Relaxed surfaces of Li2SrAg2 (P4/mmm)

Miller indices refer to the conventional cell with roughly a = 4.3 Å, c = 6.0 Å. A slab's termination, or an adsorbate's site, needn't be the most stable one. Unless it was free, the lattice is the bulk crystal's, which may come from another functional.

A (111) slab (12 Ag, 12 Li and 6 Sr atoms), relaxed in PBEsol:
30
Lattice="6.1026 0 0 3.0513 6.7613 0 0 0 30.2778" pbc="T T F"
Ag 6.103 2.965 7.936
Li 1.475 0.712 8.244
Li 4.628 0.712 8.244
Sr 3.051 4.022 8.412
Ag 6.103 5.46 9.052
Ag 3.051 1.332 10.335
Sr 6.103 2.642 11.041
Li 4.523 6.019 11.1
Li 7.682 6.019 11.1
Ag 3.051 3.8 11.637
Ag 6.103 0.103 13.205
Li 4.536 4.652 13.739
Li 7.67 4.652 13.739
Sr 3.051 1.26 13.778
Ag 6.103 2.587 14.468
Ag 6.103 5.304 15.81
Li 1.567 3.239 16.539
Li 4.536 3.239 16.539
Sr 3.051 6.631 16.5
Ag 3.051 1.026 17.073
Ag 3.051 4.091 18.641
Li 1.579 1.872 19.178
Li 4.523 1.872 19.178
Sr 6.103 5.249 19.237
Ag 3.051 6.558 19.943
Ag 6.103 2.431 21.226
Sr 3.051 3.869 21.866
Li 1.576 0.418 22.034
Li 4.526 0.418 22.034
Ag 6.103 4.925 22.342

A (110) slab (20 Ag, 20 Li and 10 Sr atoms), relaxed in PBEsol:
50
Lattice="6.1026 0 0 0 12.0673 0 0 0 30.6565" pbc="T T F"
Li 1.484 3.017 7.834
Li 4.618 3.017 7.834
Ag 0 1.16 9.159
Ag 0 4.874 9.159
Sr 3.051 6.172 9.292
Sr 3.051 11.929 9.292
Ag 0 7.63 9.352
Ag 0 10.471 9.352
Li 1.496 3.017 10.576
Li 4.606 3.017 10.576
Li 1.539 9.05 10.955
Li 4.563 9.05 10.955
Ag 3.051 1.504 12.203
Ag 3.051 4.53 12.203
Sr 0 0.031 12.257
Sr 0 6.002 12.257
Ag 3.051 7.318 12.331
Ag 3.051 10.782 12.331
Li 1.517 3.017 13.799
Li 4.586 3.017 13.799
Li 1.562 9.05 13.842
Li 4.541 9.05 13.842
Sr 3.051 0 15.328
Ag 0 1.4 15.342
Ag 0 4.633 15.342
Sr 3.051 6.034 15.328
Ag 0 7.434 15.315
Ag 0 10.667 15.315
Li 1.562 3.017 16.815
Li 4.541 3.017 16.815
Li 1.517 9.05 16.857
Li 4.586 9.05 16.857
Ag 3.051 1.285 18.325
Ag 3.051 4.749 18.325
Sr 0 6.065 18.4
Sr 0 12.036 18.4
Ag 3.051 7.537 18.454
Ag 3.051 10.563 18.454
Li 1.539 3.017 19.701
Li 4.563 3.017 19.701
Li 1.496 9.05 20.08
Li 4.606 9.05 20.08
Ag 0 1.597 21.304
Ag 0 4.437 21.304
Sr 3.051 0.138 21.365
Sr 3.051 5.896 21.365
Ag 0 7.193 21.497
Ag 0 10.908 21.497
Li 1.484 9.05 22.822
Li 4.618 9.05 22.822

A (102) slab (24 Ag, 24 Li and 12 Sr atoms), relaxed in PBEsol:
60
Lattice="8.6304 0 0 0 10.5304 0 0 0 30.235" pbc="T T F"
Li 0 10.332 7.932
Li 2.579 8.744 8.778
Li 6.052 8.744 8.778
Sr 4.315 3.415 9.013
Sr 0 3.481 9.03
Ag 2.229 6.02 9.064
Ag 6.401 6.02 9.064
Ag 2.103 0.916 9.221
Ag 6.528 0.916 9.221
Li 0 7.233 9.819
Li 4.315 6.72 10.409
Ag 2.163 2.607 11.41
Ag 6.467 2.607 11.41
Ag 2.135 7.944 11.387
Ag 6.496 7.944 11.387
Sr 0 10.482 11.417
Sr 4.315 10.475 11.443
Li 1.878 5.246 11.476
Li 6.752 5.246 11.476
Li 4.315 3.623 12.568
Li 0 3.239 12.828
Ag 2.158 9.467 13.769
Ag 6.473 9.467 13.769
Li 2.35 1.629 13.903
Li 6.28 1.629 13.903
Sr 0 6.939 13.87
Sr 4.315 6.931 13.866
Ag 2.15 4.331 13.986
Ag 6.481 4.331 13.986
Li 0 0.034 15.006
Li 4.315 10.258 15.229
Ag 2.165 5.961 16.249
Ag 6.465 5.961 16.249
Li 1.965 8.663 16.332
Li 6.666 8.663 16.332
Sr 0 3.361 16.369
Sr 4.315 3.353 16.365
Ag 2.158 0.825 16.466
Ag 6.473 0.825 16.466
Li 4.315 7.052 17.407
Li 0 6.669 17.667
Ag 2.18 2.348 18.848
Ag 6.45 2.348 18.848
Li 2.437 5.046 18.759
Li 6.193 5.046 18.759
Ag 2.152 7.685 18.825
Ag 6.479 7.685 18.825
Sr 0 10.347 18.792
Sr 4.315 10.34 18.818
Li 0 3.571 19.826
Li 4.315 3.059 20.416
Ag 2.212 9.376 21.014
Ag 6.418 9.376 21.014
Ag 2.086 4.272 21.171
Ag 6.544 4.272 21.171
Sr 4.315 6.811 21.205
Sr 0 6.877 21.222
Li 1.737 1.547 21.457
Li 6.894 1.547 21.457
Li 4.315 10.49 22.304

A (100) slab (8 Ag, 8 Li and 4 Sr atoms), relaxed in PBEsol with the first 10 atoms held:
20
Lattice="4.3152 0 0 0 6.0336 0 0 0 30.5032" pbc="T T F"
Sr 0 0 12.015
Li 2.158 3.017 12.015
Ag 2.158 1.4 14.173
Li 0 3.017 14.173
Ag 2.158 4.634 14.173
Sr 0 0 16.33
Li 2.158 3.017 16.33
Ag 2.158 1.4 18.488
Li 0 3.017 18.488
Ag 2.158 4.634 18.488
Li 2.158 3.017 7.689
Sr 0 0 7.868
Ag 2.158 1.41 9.825
Li 0 3.017 9.848
Ag 2.158 4.623 9.825
Sr 0 0 20.64
Li 2.158 3.017 20.664
Ag 2.158 1.39 22.707
Ag 2.158 4.644 22.707
Li 0 3.017 22.988
